Relaxed surfaces of RuRh4Pd2 (R-3m)

Miller indices refer to the conventional cell with roughly a = 2.7 Å, c = 46.2 Å. A slab's termination, or an adsorbate's site, needn't be the most stable one. Unless it was free, the lattice is the bulk crystal's, which may come from another functional.

A (0001) slab (2 Pd, 4 Rh and 1 Ru atoms), relaxed in RPBE:
7
Lattice="2.7381 0 0 -1.369 2.3712 0 0 0 27.8346" pbc="T T F"
Pd 0 0 7.218
Rh 0 1.581 9.524
Rh 1.369 0.79 11.731
Ru 0 0 13.917
Rh 0 1.581 16.103
Rh 1.369 0.79 18.311
Pd 0 0 20.616

A (0001) slab with H added as an adsorbate (1 H, 8 Pd, 16 Rh and 4 Ru atoms), relaxed in RPBE with the first 20 atoms held:
29
Lattice="5.4761 0 0 -2.7381 4.7425 0 0 0 27.8346" pbc="T T F"
Pd 0 0 5.968
Pd 2.738 0 5.968
Pd -1.369 2.371 5.968
Pd 1.369 2.371 5.968
Rh 0 1.581 8.274
Rh 2.738 1.581 8.274
Rh -1.369 3.952 8.274
Rh 1.369 3.952 8.274
Rh 1.369 0.79 10.481
Rh 4.107 0.79 10.481
Rh 0 3.162 10.481
Rh 2.738 3.162 10.481
Ru 0 0 12.667
Ru 2.738 0 12.667
Ru -1.369 2.371 12.667
Ru 1.369 2.371 12.667
Rh 0 1.581 14.853
Rh 2.738 1.581 14.853
Rh -1.369 3.952 14.853
Rh 1.369 3.952 14.853
Rh 1.369 0.79 17.063
Rh 4.107 0.79 17.063
Rh 0 3.162 17.063
Rh 2.738 3.162 17.077
Pd 2.738 0 19.354
Pd 1.381 2.378 19.389
Pd 4.095 2.378 19.389
Pd 2.738 4.729 19.389
H 0 1.581 20.282

A (0001) slab with H added as an adsorbate (1 H, 8 Pd, 16 Rh and 4 Ru atoms), relaxed in RPBE with the first 20 atoms held:
29
Lattice="5.4761 0 0 -2.7381 4.7425 0 0 0 27.8346" pbc="T T F"
Pd 0 0 5.968
Pd 2.738 0 5.968
Pd -1.369 2.371 5.968
Pd 1.369 2.371 5.968
Rh 0 1.581 8.274
Rh 2.738 1.581 8.274
Rh -1.369 3.952 8.274
Rh 1.369 3.952 8.274
Rh 1.369 0.79 10.481
Rh 4.107 0.79 10.481
Rh 0 3.162 10.481
Rh 2.738 3.162 10.481
Ru 0 0 12.667
Ru 2.738 0 12.667
Ru -1.369 2.371 12.667
Ru 1.369 2.371 12.667
Rh 0 1.581 14.853
Rh 2.738 1.581 14.853
Rh -1.369 3.952 14.853
Rh 1.369 3.952 14.853
Rh 1.369 0.79 17.07
Rh 4.107 0.787 17.062
Rh 0.003 3.163 17.062
Rh 2.735 3.163 17.062
Pd -1.369 2.371 19.33
Pd 1.369 2.384 19.406
Pd 0.011 4.736 19.406
Pd 2.727 4.736 19.406
H 1.369 0.79 20.294

A (0001) slab with H added as an adsorbate (1 H, 8 Pd, 16 Rh and 4 Ru atoms), relaxed in RPBE with the first 20 atoms held:
29
Lattice="5.4761 0 0 -2.7381 4.7425 0 0 0 27.8346" pbc="T T F"
Pd 0 0 5.968
Pd 2.738 0 5.968
Pd -1.369 2.371 5.968
Pd 1.369 2.371 5.968
Rh 0 1.581 8.274
Rh 2.738 1.581 8.274
Rh -1.369 3.952 8.274
Rh 1.369 3.952 8.274
Rh 1.369 0.79 10.481
Rh 4.107 0.79 10.481
Rh 0 3.162 10.481
Rh 2.738 3.162 10.481
Ru 0 0 12.667
Ru 2.738 0 12.667
Ru -1.369 2.371 12.667
Ru 1.369 2.371 12.667
Rh 0 1.581 14.853
Rh 2.738 1.581 14.853
Rh -1.369 3.952 14.853
Rh 1.369 3.952 14.853
Rh 1.367 0.789 17.078
Rh 4.106 0.791 17.073
Rh -0.001 3.161 17.061
Rh 2.738 3.16 17.073
Pd 2.736 0.001 19.37
Pd 1.369 2.369 19.37
Pd 4.105 2.37 19.37
Pd 2.733 4.74 19.426
H 2.65 4.692 20.98
